Relaxed surfaces of TiNb3C4 (Cmmm)

Miller indices refer to the conventional cell with roughly a = 6.3 Å, b = 9.0 Å, c = 3.2 Å. A slab's termination, or an adsorbate's site, needn't be the most stable one. Unless it was free, the lattice is the bulk crystal's, which may come from another functional.

A (201) slab (20 C, 15 Nb and 5 Ti atoms), relaxed in r2SCAN:
40
Lattice="6.2878 0 0 0.0029 6.2878 0 0 0 23.7113" pbc="T T F"
C 1.578 1.577 7.403
C 4.71 1.578 7.372
C 1.58 4.709 7.372
C 4.711 4.709 7.38
Nb 0.006 0.006 7.53
Nb 3.142 0.001 7.534
Nb 0.002 3.142 7.534
Ti 3.139 3.137 7.535
C 0.013 0.013 9.613
C 3.126 0.017 9.613
Nb 4.698 1.59 9.649
C 0.018 3.126 9.613
C 3.126 3.125 9.601
Nb 1.592 4.697 9.649
Ti 1.585 1.584 9.678
Nb 4.703 4.701 9.672
C 1.551 1.55 11.83
Ti 0 0 11.856
Nb 3.144 0 11.856
C 4.74 1.549 11.856
Nb 0.001 3.144 11.856
Nb 3.145 3.144 11.856
C 1.551 4.739 11.856
C 4.74 4.738 11.881
Nb 1.587 1.586 14.039
Ti 4.706 4.704 14.033
Nb 4.699 1.59 14.062
C 3.164 3.163 14.11
C 6.272 3.162 14.099
Nb 1.593 4.698 14.062
C 3.165 6.271 14.099
C 6.278 6.275 14.098
Nb 6.288 3.146 16.177
Ti 3.152 3.15 16.176
Nb 3.148 6.287 16.177
Nb 6.284 6.281 16.182
C 1.58 1.579 16.331
C 4.71 1.579 16.339
C 1.581 4.71 16.339
C 4.713 4.711 16.308

A (010) slab (12 C, 9 Nb and 3 Ti atoms), relaxed in r2SCAN with the first 8 atoms held:
24
Lattice="3.1428 0 0 0 6.2927 0 0 0 25.9135" pbc="T T F"
C 0 3.146 11.835
C 0 0 11.876
Nb 1.571 1.573 11.856
Nb 1.571 4.72 11.856
Ti 0 0 14.078
C 1.571 1.547 14.078
Nb 0 3.146 14.078
C 1.571 4.746 14.078
C 0 0 7.364
C 0 3.146 7.402
Nb 1.571 1.577 7.548
Nb 1.571 4.716 7.548
C 1.571 1.609 9.611
C 1.571 4.684 9.611
Nb 0 0 9.659
Ti 0 3.146 9.672
C 0 0 16.319
Nb 1.571 1.606 16.277
C 0 3.146 16.33
Nb 1.571 4.687 16.277
Nb 0 0 18.409
Ti 0 3.146 18.406
C 1.571 1.586 18.551
C 1.571 4.707 18.551
